Relaxed surfaces of Sr5Ga6O14 (P21/c)

Miller indices refer to the conventional cell with roughly a = 8.1 Å, b = 8.2 Å, c = 10.9 Å, beta = 92.0°. A slab's termination, or an adsorbate's site, needn't be the most stable one. Unless it was free, the lattice is the bulk crystal's, which may come from another functional.

A (111) slab (36 Ga, 84 O and 30 Sr atoms), relaxed in r2SCAN with the first 62 atoms held:
150
Lattice="11.5587 0 0 -5.4924 12.4741 0 0 0 30.9194" pbc="T T F"
Ga 2.174 3.218 12.138
Sr -1.5 12.082 12.115
Ga -3.186 8.872 12.573
O 8.073 1.179 12.743
Sr -1.092 5.912 12.745
Ga 0.122 9.118 12.741
Ga 6.357 1.716 13.136
Sr 7.57 4.922 13.132
O -1.595 9.656 13.133
Ga 9.664 1.962 13.303
Ga 4.304 7.616 13.738
Sr 2.486 11.226 13.761
O 2.785 6.532 13.946
O 2.102 2.956 13.959
Sr 5.868 10.651 14.039
O -3.367 12.241 13.994
O 5.653 0.236 14.051
O 6.261 3.23 14.107
O 9.661 3.584 14.109
O 5.741 6.477 14.136
O 10.427 0.499 14.187
O 7.486 8.903 14.237
O 1.031 9.116 14.382
Sr 4.175 4.421 14.66
O 4.196 9.136 14.699
Ga 2.215 1.344 14.879
O -0.058 6.371 14.85
Ga 1.485 7.392 14.915
O 8.579 6.299 14.967
Ga 7.05 7.343 15.135
Sr 0.362 4.006 15.46
Sr -2.384 10.243 15.46
Ga 5.233 0.668 15.784
Ga 10.797 0.62 16.005
O 3.704 1.713 15.952
Ga -1.491 6.668 16.04
O 0.782 1.641 16.069
O 2.594 11.349 16.221
Sr 8.107 3.591 16.26
O 5.759 11.369 16.538
O 1.856 7.513 16.732
O -0.695 11.583 16.682
O 6.542 1.535 16.784
O 2.621 4.427 16.81
O 6.021 4.781 16.812
O 6.63 7.775 16.868
O -1.402 8.245 16.926
Sr 0.922 9.835 16.881
O 9.497 1.479 16.974
O -1.378 5.055 16.96
Ga 7.978 0.396 17.181
Sr 4.304 9.26 17.158
Ga 2.618 6.049 17.616
Sr 4.713 3.09 17.788
Ga 5.926 6.295 17.784
O -3.174 10.83 17.786
Sr 1.815 2.099 18.175
O 4.209 6.833 18.176
Ga -4.89 11.368 18.179
Ga -1.583 11.614 18.347
Ga -1.45 4.793 18.781
Sr -3.269 8.403 18.804
O 2.206 3.865 7.63
Sr 1.922 7.874 8.215
Ga 0.638 4.47 8.337
O 0.28 6.176 8.45
Ga 3.579 4.544 8.594
O 7.901 5.786 8.851
Sr 2.106 1.349 8.967
O 3.619 6.237 9.05
O 0.053 9.463 8.99
Ga -1.464 10.446 9.03
O -0.034 3.003 9.095
O -2.967 9.48 9.072
Sr 6.089 1.182 9.161
O 4.471 3.145 9.23
O 8.093 2.462 9.323
O 1.997 11.791 9.302
O -1.474 12.182 9.33
Sr -1.822 7.112 9.597
O -4.916 12.084 9.575
Ga 8.018 4.208 9.733
O 5.643 9.204 9.68
Ga -4.483 10.33 9.871
Sr 9.413 0.472 10.05
Sr 6.143 6.849 10.138
Ga 1.382 10.336 10.133
O 2.655 8.98 10.152
Ga -0.622 3.481 10.791
O -2.022 4.65 10.86
Ga 5.022 3.447 11.041
O 6.513 4.494 10.971
Ga 4.309 9.435 10.952
O 2.311 1.642 11.274
Sr 2.385 6.516 11.412
O 5.391 1.716 11.543
O 0.8 4.391 11.616
O 10.612 1.941 11.692
O -3.952 10.333 11.695
O -3.153 7.249 11.768
O 0.226 7.588 11.774
O 0.705 10.633 11.816
O 3.677 4.315 11.926
O 4.47 7.829 11.911
O 4.385 10.995 11.887
Sr 0.609 0.164 11.995
Sr 0.115 7.848 18.925
O 7.813 0.183 19.009
O 8.606 3.697 18.994
O 2.405 9.491 19.032
O 0.497 0.424 19.145
O 6.085 9.853 19.103
O 3.877 0.763 19.152
O 1.67 6.071 19.228
O -0.817 10.153 19.224
O -0.076 3.62 19.304
O 6.892 6.296 19.376
Sr 9.898 1.496 19.507
O -1.587 6.37 19.645
O 5.769 3.518 19.948
Ga 7.26 4.565 19.878
Ga 2.481 11.051 19.967
O 2.745 3.362 20.059
Ga 1.346 4.531 20.129
Sr 6.139 1.162 20.781
Ga 5.408 10.15 20.787
O 4.135 11.505 20.768
Sr 2.869 7.54 20.869
Ga -0.286 10.156 21.049
Ga 4.265 3.804 21.187
O 1.147 11.282 21.239
Sr 2.546 0.9 21.323
O 0.147 8.402 21.345
O 4.189 5.55 21.597
O -3.294 8.303 21.59
O 4.793 8.695 21.618
O 7.812 4.867 21.689
O 0.758 5.008 21.824
Sr 6.194 6.829 21.759
O -1.802 11.006 21.847
O 8.664 1.775 21.869
Ga -3.305 10.039 21.889
O -4.822 11.023 21.93
Sr -1.383 6.663 21.952
O 4.382 2.225 22.069
Ga 8.704 3.468 22.325
O 0.444 1.836 22.469
Ga 0.086 3.541 22.582
Sr 10.36 0.137 22.705
O -1.482 4.147 23.289

A (011) slab (24 Ga, 56 O and 20 Sr atoms), relaxed in r2SCAN with the first 38 atoms held:
100
Lattice="8.1556 0 0 0.4421 13.6225 0 0 0 28.7435" pbc="T T F"
O 0.905 9.296 11.926
O 0.678 3.555 12.121
Ga 2.081 4.762 12.191
O 4.73 6.608 12.287
Ga 5.096 11.401 12.592
Sr 4.606 1.819 12.703
O 1.26 6.362 12.664
Sr 3.329 8.585 12.738
O 6.142 3.953 12.845
O 7.03 0.842 13.162
Ga 2.302 12.423 13.319
O 3.299 4.158 13.422
Ga 4.875 5.178 13.374
O 2.466 0.543 13.565
O 3.52 11.072 13.559
O 6.363 11.571 13.916
O 7.256 7.544 14.245
Ga 7.411 13.059 14.301
Sr 7.935 3.039 14.372
Ga 0.745 6.641 14.442
Sr 8.156 9.85 14.372
O 0.899 12.156 14.499
O 1.792 8.129 14.827
O 5.248 5.535 15.178
O 4.635 8.628 15.184
O 4.414 1.919 15.321
Ga 2.839 0.899 15.369
Ga 5.854 7.277 15.424
O 0.684 5.235 15.581
O 1.571 2.125 15.899
Sr 3.108 4.259 16.04
Sr 4.827 11.115 16.006
O 6.896 13.338 16.079
Ga 3.06 8.299 16.152
O 3.425 13.092 16.456
Ga 5.633 1.315 16.553
O 7.035 2.522 16.622
O 7.251 10.404 16.817
O 7 2.726 7.547
Sr 7.663 4.895 8.013
O 1.365 3.492 8.495
Ga 0.19 2.065 8.629
O 5.009 0.698 8.748
Ga 5.549 2.374 8.706
O 5.012 10.536 8.734
O 4.55 3.919 8.771
Ga 3.539 9.709 9.249
O 0.721 0.518 9.258
O 2.24 10.873 9.494
Sr 3.503 13.156 9.547
Ga 2.888 3.512 9.581
O 3.221 8.017 9.629
O 6.847 8.119 9.585
Sr 4.772 6.219 9.841
Ga 6.289 9.84 9.854
O 7.555 11.097 10.087
O 6.943 2.471 10.205
O 7.223 5.479 10.286
Sr 1.088 7.285 10.278
Sr 7.013 13.353 10.291
O 2.599 5.159 10.464
O 3.087 2.138 10.733
Ga 1.012 10.807 10.87
Ga 7.219 3.972 11.304
O 4.962 12.879 11.548
Sr 1.017 1.241 11.64
O 5.357 9.759 11.627
O 1.505 12.412 11.667
Sr 6.809 7.707 11.964
Sr 1.16 12.107 16.837
O 3.216 6.762 17.08
O 6.721 7.303 17.062
Sr 6.573 4.788 17.172
O 2.739 9.856 17.16
Ga 0.492 2.1 17.458
Sr 1.025 6.313 17.801
Ga 7.145 8.949 17.922
O 4.505 4.163 18.069
O 0.517 0.535 18.306
O 4.977 1.071 18.267
O 0.647 3.667 18.533
O 0.55 8.447 18.879
Ga 1.833 9.803 18.887
Sr 7.134 12.926 19.047
Sr 3.247 13.58 19.009
Sr 4.53 6.64 19.118
Ga 4.704 2.712 19.164
O 1.229 11.479 19.175
O 5.874 8.856 19.268
O 4.95 11.793 19.349
O 7.016 5.683 19.577
Ga 4.614 10.086 19.575
O 2.375 5.722 19.827
O 3.039 2.446 19.945
Ga 1.992 3.925 20.002
O 3.156 9.134 20.017
Ga 7.419 3.965 20.124
O 6.175 2.714 20.248
Sr 0.553 6.745 20.927
O 0.651 4.179 21.288

A (010) slab (24 Ga, 56 O and 20 Sr atoms), relaxed in r2SCAN with the first 46 atoms held:
100
Lattice="8.1556 0 0 0.4421 10.885 0 0 0 31.7441" pbc="T T F"
Ga 7.632 8.049 11.951
O 7.693 9.857 12.016
O 1.12 7.209 12.337
Sr 1.313 0.338 13.088
Ga 2.523 8.131 13.118
O 6.896 1.761 13.191
O 6.584 7.091 13.154
O 3.425 1.337 13.344
Ga 3.281 3.133 13.335
O 3.741 6.908 13.739
Sr 0.221 5.442 13.824
O 4.856 3.977 13.91
Ga 5.317 7.752 14.314
O 5.172 9.548 14.305
Ga 6.075 2.754 14.531
O 2.013 3.794 14.495
O 1.702 9.124 14.458
Sr 7.285 10.547 14.561
O 7.477 3.676 15.312
O 0.905 1.028 15.633
Ga 0.966 2.836 15.697
O 5.469 1.509 15.775
Sr 3.55 5.414 15.891
Sr 3.771 10.857 15.853
O 5.69 6.952 15.969
Ga 1.187 8.279 16.047
O 1.126 6.47 16.112
O 7.698 9.119 16.432
Sr 7.064 5.105 17.183
Ga 6.296 8.196 17.214
O 2.234 9.236 17.249
O 1.481 3.682 17.286
Ga 5.096 2.31 17.43
O 4.951 4.105 17.44
O 5.077 9.42 17.834
Sr 0 0 17.92
O 3.52 1.465 18.005
O 3.646 6.78 18.4
Ga 3.502 8.575 18.409
O 6.363 1.649 18.59
Ga 2.302 2.689 18.626
O 7.117 7.203 18.554
Sr 1.534 5.78 18.657
O 0.899 1.766 19.408
O 7.472 4.415 19.728
Ga 7.411 2.606 19.793
O 1.172 6.366 8.023
O 5.713 6.591 7.994
Sr 3.556 5.524 8.086
O 7.509 9.123 8.106
Sr 7.364 4.863 8.25
O 5.199 3.718 8.435
Ga 0.731 8.006 8.493
Ga 6.181 8.059 8.911
O 1.554 3.77 9.039
O 1.996 9.098 9.208
Ga 4.916 2.318 9.423
Sr 8.405 10.73 9.792
O 5.101 9.17 9.873
O 3.476 1.44 9.976
O 7.519 7.363 10.186
Ga 3.414 8.517 10.226
Ga 2.169 2.693 10.346
O 3.524 6.685 10.28
O 6.299 1.624 10.355
Sr 1.344 5.645 10.572
O 0.811 1.722 11.157
Ga 7.364 2.585 11.587
O 2.96 3.871 11.64
O 7.373 4.39 11.568
Sr 5.032 5.514 11.836
Sr 5.189 10.821 11.809
O 3.093 9.372 11.888
Sr 4.811 0.071 19.909
O 2.872 3.93 19.856
Sr 4.968 5.379 19.935
O 3.181 9.314 20.104
Ga 7.585 8.028 20.157
O 7.594 9.833 20.176
O 1.032 7.165 20.587
Sr 1.123 0.202 21.172
O 6.52 7.067 21.389
Ga 2.39 8.135 21.398
O 3.303 1.243 21.464
Ga 3.193 3.074 21.518
O 7.298 1.92 21.558
O 3.697 6.882 21.768
O 4.88 3.727 21.871
Sr 8.184 5.288 21.952
Ga 5.137 7.76 22.321
O 1.775 3.655 22.536
O 1.775 9.212 22.705
Ga 5.96 2.617 22.833
Ga 0.51 2.564 23.251
O 5.42 9.161 23.309
Sr 7.585 10.306 23.494
O 7.288 3.68 23.638
Sr 3.335 0.082 23.658
O 0.951 0.923 23.721
O 5.492 1.148 23.75

A (21-2) slab (48 Ga, 112 O and 40 Sr atoms), relaxed in r2SCAN with the first 79 atoms held:
200
Lattice="13.341 0 0 4.7154 17.6817 0 0 0 28.1886" pbc="T T F"
O 11.362 15.569 11.829
O 5.636 3.222 11.908
O 1.931 3.995 12.065
O 10.959 12.655 12.138
O 12.904 6.072 12.222
O 2.55 6.882 12.305
Ga 8.369 10.077 12.272
Ga 8.165 6.993 12.385
Sr 11.796 8.449 12.357
Ga 16.301 13.066 12.425
Sr 7.483 17.255 12.371
Sr 9.512 1.046 12.463
Ga 15.499 8.696 12.55
O 8.541 14.604 12.511
Ga 7.273 3.901 12.557
Sr 13.26 11.551 12.644
Sr 13.744 15.139 12.553
O 5.605 15.675 12.595
Sr 10.976 4.148 12.749
Ga 14.607 5.605 12.721
Sr 6.663 13.024 12.735
Ga 11.187 17.213 12.681
Ga 1.062 2.521 12.834
O 6.88 5.715 12.801
O 9.868 6.525 12.884
O 7.5 8.602 13.041
O 16.529 17.623 12.968
O 3.794 9.375 13.198
O 16.125 14.71 13.277
Sr 5.199 7.458 13.449
Ga 17.397 16.03 13.445
O 14.059 9.168 13.54
O 12.823 17.178 13.619
O 12.854 2.859 13.691
O 8.591 11.277 13.699
Ga 10.294 11.96 13.731
O 9.746 17.565 13.721
O 2.334 1.691 13.875
O 15.909 11.936 13.865
Sr 4.715 2.504 14.094
O 7.097 3.317 14.314
O 11.579 10.754 14.324
O 9.918 2.15 14.498
O 4.4 5.125 14.468
Ga 3.852 10.73 14.458
O 5.555 11.413 14.49
O 14.665 5.512 14.57
O 13.428 13.522 14.648
Ga 10.09 6.66 14.744
Sr 8.947 15.232 14.739
O 11.362 7.98 14.912
O 10.352 13.315 14.991
O 6.646 14.088 15.147
O 10.959 5.067 15.22
O 17.619 16.165 15.304
Sr 11.796 0.861 15.439
Ga 8.369 2.488 15.354
O 7.266 16.975 15.388
Ga 2.96 5.477 15.508
Sr 7.483 9.667 15.453
Sr 14.227 11.139 15.545
Ga 12.881 17.085 15.467
Ga 2.158 1.107 15.632
O 8.541 7.015 15.593
Sr 13.744 7.551 15.636
Ga 11.988 13.994 15.639
Sr 13.26 3.962 15.726
O 5.605 8.086 15.678
Sr 6.663 5.435 15.818
Ga 11.187 9.624 15.764
Sr 15.691 14.241 15.832
Ga 5.981 15.698 15.804
Ga 5.777 12.614 15.917
O 11.596 15.808 15.883
O 14.583 16.618 15.967
O 7.5 1.013 16.124
O 3.188 10.035 16.051
O 3.794 1.786 16.28
O 2.784 7.121 16.36
Sr 13.05 0.476 7.821
O 15.318 17.419 7.946
O 2.076 0.883 8.2
O 11.313 9.802 8.171
Sr 4.129 12.608 8.331
O 9.894 3.026 8.494
O 14.344 8.826 8.547
O 9.233 16.328 8.472
O 12.989 2.599 8.589
O 6.684 5.46 8.745
Ga 5.527 4.046 8.839
O 8.802 11.143 8.826
Sr 8.876 1.072 8.942
O 5.615 10.998 8.871
Ga 12.567 8.909 9.016
O 15.388 11.759 9.003
O 6.376 2.499 9.066
Ga 8.02 17.63 9.085
Sr 9.409 8.94 9.184
O 16.021 14.528 9.209
O 3.911 4.57 9.267
O 6.923 13.601 9.263
O 12.875 13.682 9.272
Ga 8.29 14.911 9.343
Ga 11.475 3.012 9.407
Sr 2.568 7.162 9.384
Ga 7.236 11.713 9.408
Sr 11.669 15.707 9.387
Ga 15.513 16.352 9.397
Sr 1.774 3.003 9.508
Sr 11.063 11.876 9.455
Sr 9.052 4.828 9.626
Ga 14.596 13.356 9.63
O 14.354 5.532 9.704
Ga 14.696 10.241 9.712
O 11.833 7.502 9.943
O 9.844 14.058 9.88
Ga 6.408 6.768 9.956
O 17.196 17.024 10.035
O 7.231 16.241 10.143
O 11.374 4.667 10.289
Ga 12.718 5.91 10.322
Sr 5.137 15.047 10.406
O 3.994 1.076 10.499
O 8.087 7.125 10.495
O 13.02 10.265 10.544
O 14.055 16.623 10.498
Ga 5.661 1.771 10.653
O 4.952 7.373 10.7
O 2.499 9.345 10.843
O 11.193 1.883 10.915
Sr 4.842 10.231 10.991
O 6.96 0.647 11.266
Ga 12.499 0.651 11.345
O 7.14 11.068 11.279
O 0.876 1.304 11.466
O 9.892 9.584 11.477
O 4.447 12.725 11.451
O 14.689 13.077 11.499
Sr 4.061 5.024 11.643
O 8.757 3.517 11.668
Ga 10.087 14.216 11.695
Ga 4.011 8.468 16.432
Sr 10.056 17.633 16.4
O 0.783 1.566 16.707
O 8.558 3.733 16.739
O 12.808 9.565 16.716
Ga 10.298 4.297 16.848
O 4.261 13.024 16.8
O 2.51 4.356 16.94
O 9.765 9.908 16.882
O 7.049 11.663 16.893
Sr 9.311 12.594 17.105
O 11.686 3.225 17.391
O 11.644 13.366 17.37
Ga 3.789 3.175 17.491
O 9.177 15.3 17.498
O 5.466 3.942 17.695
O 14.494 12.47 17.667
O 6.03 15.54 17.706
Sr 9.01 7.575 17.777
Ga 14.789 16.804 17.846
O 11.304 0.474 17.907
O 13.537 5.927 18.035
O 10.397 5.719 18.089
Ga 7.711 15.912 18.212
O 4.273 8.574 18.32
O 15.754 15.268 18.306
O 6.608 6.527 18.381
Ga 11.935 6.495 18.487
Ga 5.987 8.24 18.536
Ga 12.824 12.533 18.493
O 13.159 17.131 18.509
Sr 0.18 0.027 18.604
Sr 7.793 1.796 18.575
Ga 12.947 9.465 18.579
O 7.417 9.283 18.713
Sr 3.085 10.911 18.651
Ga 6.985 11.212 18.733
Sr 14.213 3.505 18.799
Sr 11.542 15.552 18.767
O 5.543 0.388 18.853
Ga 11.228 2.111 18.919
Ga 5.326 5.301 18.885
Sr 2.323 7.021 18.861
O 11.563 8.183 19.027
O 14.644 9.128 18.959
Sr 4.774 13.742 19.033
O 3.159 2.47 19.101
O 12.127 11.005 19.204
Ga 14.966 13.857 19.193
Ga 3.921 0.871 19.298
O 8.559 11.924 19.31
O 5.371 11.471 19.38
O 7.42 17.214 19.433
O 9.664 2.549 19.563
Sr 9.976 10.178 19.595
O 13.188 13.947 19.643
O 12.87 1.966 19.738
O 4 5.7 19.891
O 16.201 12.918 20.024

A (001) slab (24 Ga, 56 O and 20 Sr atoms), relaxed in r2SCAN:
100
Lattice="8.1556 0 0 0 16.3818 0 0 0 26.3419" pbc="T T F"
Sr 4.643 1.929 8.271
Sr 6.896 7.774 8.286
Sr 0.456 11.677 8.286
Sr 7.145 15.909 8.313
Sr 2.961 6.242 8.373
O 6.898 1.839 8.837
O 7.189 9.963 8.843
O 4.888 16.068 8.943
O 4.682 7.572 9.007
O 4.342 4.26 9.24
O 2.28 10.289 9.177
O 4.718 12.149 9.174
O 7.333 13.672 9.248
O 2.639 1.974 9.43
O 7.006 5.747 9.449
O 1.073 7.471 9.36
O 1.583 4.76 9.537
O 1.863 13.01 9.548
O 0.946 15.8 9.575
Ga 3.162 11.76 10.007
Ga 2.813 3.619 10.232
Ga 5.871 13.024 10.219
Ga 1.79 8.939 10.306
Ga 5.689 4.886 10.372
Ga 0.436 5.925 10.365
Ga 0.696 14.14 10.352
Ga 1.853 0.702 10.478
Ga 7.016 1.975 10.633
Ga 6.958 10.104 10.627
Ga 4.756 15.916 10.746
Ga 4.673 7.749 10.82
O 6.784 11.783 11.321
O 0.5 1.542 11.449
O 6.492 3.579 11.412
O 0.451 9.586 11.401
O 5.909 0.766 11.547
O 3.027 8.237 11.506
O 5.868 8.935 11.539
O 5.246 14.271 11.477
O 3.145 0.001 11.603
O 5.019 6.094 11.634
O 3.141 11.698 11.822
O 2.975 3.675 12.007
O 0.421 5.939 12.173
O 0.536 14.107 12.161
Sr 1 11.528 12.749
Sr 0.808 3.382 12.952
Sr 2.881 6.147 13.095
Sr 2.943 14.356 13.114
Sr 7.714 0 13.171
Sr 4.329 2.026 13.227
Sr 7.714 8.191 13.171
Sr 4.391 10.235 13.247
Sr 6.464 13 13.39
Sr 6.272 4.853 13.593
O 6.736 2.275 14.181
O 6.85 10.443 14.169
O 4.297 12.707 14.335
O 4.13 4.684 14.519
O 4.126 -0.001 14.739
O 2.253 10.287 14.708
O 1.403 7.446 14.803
O 4.245 8.145 14.836
O 1.362 15.616 14.795
O 2.026 2.111 14.865
O 6.821 6.796 14.941
O 0.779 12.803 14.93
O 6.771 14.84 14.893
O 0.487 4.599 15.021
Ga 2.598 8.633 15.522
Ga 2.516 0.466 15.595
Ga 0.313 6.278 15.715
Ga 0.256 14.407 15.709
Ga 5.419 15.68 15.864
Ga 6.575 2.242 15.99
Ga 5.482 7.442 16.036
Ga 6.836 10.457 15.977
Ga 1.582 11.495 15.969
Ga 1.401 3.358 16.123
Ga 4.458 12.763 16.11
Ga 4.109 4.622 16.334
O 6.325 0.582 16.767
O 5.409 3.372 16.794
O 5.689 11.622 16.804
O 0.266 10.635 16.893
O 4.632 14.408 16.912
O 6.199 8.91 16.982
O 8.094 2.709 17.094
O 2.929 12.122 17.102
O 2.554 4.233 17.168
O 4.991 6.093 17.165
O 2.589 8.809 17.335
O 2.383 0.314 17.399
O 0.082 6.419 17.498
O 0.373 14.543 17.504
Sr 0.126 0.472 18.029
Sr 4.311 10.14 17.969
Sr 6.815 4.704 18.056
Sr 0.376 8.607 18.056
Sr 2.629 14.453 18.071

A (11-2) slab (36 Ga, 84 O and 30 Sr atoms), relaxed in r2SCAN with the first 53 atoms held:
150
Lattice="11.5587 0 0 0.3619 15.6506 0 0 0 27.5142" pbc="T T F"
O 3.897 11.655 11.72
Sr 3.108 14.054 11.747
O 1.957 0.803 11.775
O 9.146 4.041 12.081
Ga 5.614 11.138 12.139
Ga 7.657 2.91 12.162
O 6.224 4.136 12.18
Sr 7.258 6.289 12.276
Ga 2.306 10.913 12.334
O 0.425 4.8 12.465
Sr 6.415 15.323 12.506
O 3.381 4.969 12.567
O 6.524 12.724 12.56
O 9.688 13.035 12.622
O 1.419 12.53 12.73
O 4.31 2.025 12.802
O 11.095 1.826 13.021
Ga 10.675 3.612 13.047
O 9.869 10.024 13.127
Sr 9.797 15.444 13.133
Ga 4.681 3.813 13.15
Sr 3.863 7.638 13.151
O 5.709 9.811 13.354
O 7.568 1.651 13.46
Ga 1.862 4.893 13.668
O 2.309 9.719 13.695
O 9.35 6.892 13.819
Sr 11.609 8.305 13.757
Ga 9.796 11.718 13.846
O 4.091 14.96 14.054
O 5.949 6.799 14.161
Sr 1.862 1.166 14.382
O 1.79 6.586 14.388
Sr 7.796 8.972 14.363
Ga 6.978 12.798 14.364
Ga 0.984 12.998 14.467
O 0.564 14.784 14.493
O 7.348 14.586 14.712
O 10.239 4.081 14.785
O 1.97 3.575 14.892
O 8.277 11.641 14.947
Sr 5.244 1.287 15.008
O 5.135 3.886 14.954
O 11.233 11.81 15.049
Ga 9.352 5.698 15.181
Sr 4.401 10.321 15.239
O 5.435 12.474 15.334
Ga 6.045 5.472 15.375
O 2.512 12.569 15.434
Ga 4.001 13.7 15.352
O 9.34 0.157 15.739
Sr 8.551 2.556 15.767
O 7.761 4.955 15.795
O 9.564 7.479 7.76
O 0.774 15.512 8.114
O 3.555 15.353 8.228
Ga 2.091 14.305 8.306
Sr 1.883 1.794 8.378
Sr 11.438 11.085 8.45
O 6.14 0.601 8.55
Ga 11.178 7.238 8.486
O 0.63 8.702 8.559
Ga 8.101 7.04 8.708
O 6.792 8.233 8.673
O 9.265 0.956 8.766
O 1.961 12.655 8.885
O 10.279 13.414 8.913
Ga 5.26 15.022 9.048
Ga 10.72 15.169 9.068
O 11.446 5.64 9.231
Sr 4.161 11.301 9.222
O 4.077 5.728 9.265
O 3.399 9.011 9.329
O 5.601 13.269 9.259
Sr 9.629 3.369 9.38
Ga 7.618 0.706 9.613
Sr 5.653 4.019 9.629
O 8.091 5.515 9.664
O 3.478 2.79 9.896
Ga 4.034 7.397 9.917
O 0.276 2.586 10.031
Ga 1.621 8.773 10.187
O 9.817 10.889 10.162
Sr 7.935 12.74 10.208
O 7.53 2.442 10.383
Sr 2.043 4.9 10.364
Ga 6.685 8.837 10.399
O 6.325 10.619 10.508
O 1.37 10.52 10.792
O 4.759 15.582 10.815
O 11.358 15.319 10.91
Sr 11.316 12.738 11.004
O 8.142 15.13 10.962
O 2.416 7.345 11.101
Ga 3.56 1.53 11.182
O 5.447 7.653 11.17
O 8.322 8.326 11.233
Ga 0.241 1.282 11.303
Sr 10.226 6.188 11.267
O 11.246 8.29 11.268
Ga 9.828 9.495 11.289
Sr 1.418 10.436 16.071
Ga 1.886 7.119 16.182
Ga 11.407 15.301 16.188
O 0.395 8.258 16.289
Ga 8.081 15.098 16.303
Sr 0.342 3.779 16.448
O 6.293 9.239 16.47
O 3.471 1.424 16.555
O 3.155 8.446 16.604
O 9.286 9.185 16.574
O 0.237 1.292 16.675
O 6.899 1.064 16.764
O 10.158 6.034 16.854
Sr 3.708 3.698 17.028
O 5.273 6.022 17.075
Ga 10.35 7.839 17.146
Sr 9.712 11.85 17.092
O 4.14 14.144 17.168
O 1.847 5.782 17.446
Ga 5.814 7.759 17.446
O 11.351 14 17.493
O 8.158 13.845 17.608
Ga 7.801 9.38 17.709
O 3.574 11.099 17.804
Sr 6.036 12.499 17.792
Ga 3.636 0.213 17.927
Sr 2.043 13.19 18.078
Sr 7.529 5.168 18.248
O 7.524 7.602 18.237
O 5.932 3.363 18.324
Ga 3.483 9.391 18.298
O 0.324 10.856 18.281
O 7.826 10.994 18.433
Ga 0.873 1.428 18.494
Ga 6.334 1.592 18.505
O 1.254 3.226 18.655
O 9.567 3.877 18.734
O 1.982 0.002 18.771
O 4.825 8.308 18.912
Ga 0.512 9.221 18.925
O 5.063 0.424 19.035
Sr 11.426 5.385 18.992
Sr 3.443 6.481 19.041
O 10.888 7.856 18.96
Sr 9.715 14.775 19.131
Ga 9.485 2.218 19.302
O 7.999 1.232 19.406
O 2.147 8.607 19.39
O 10.836 1.068 19.486
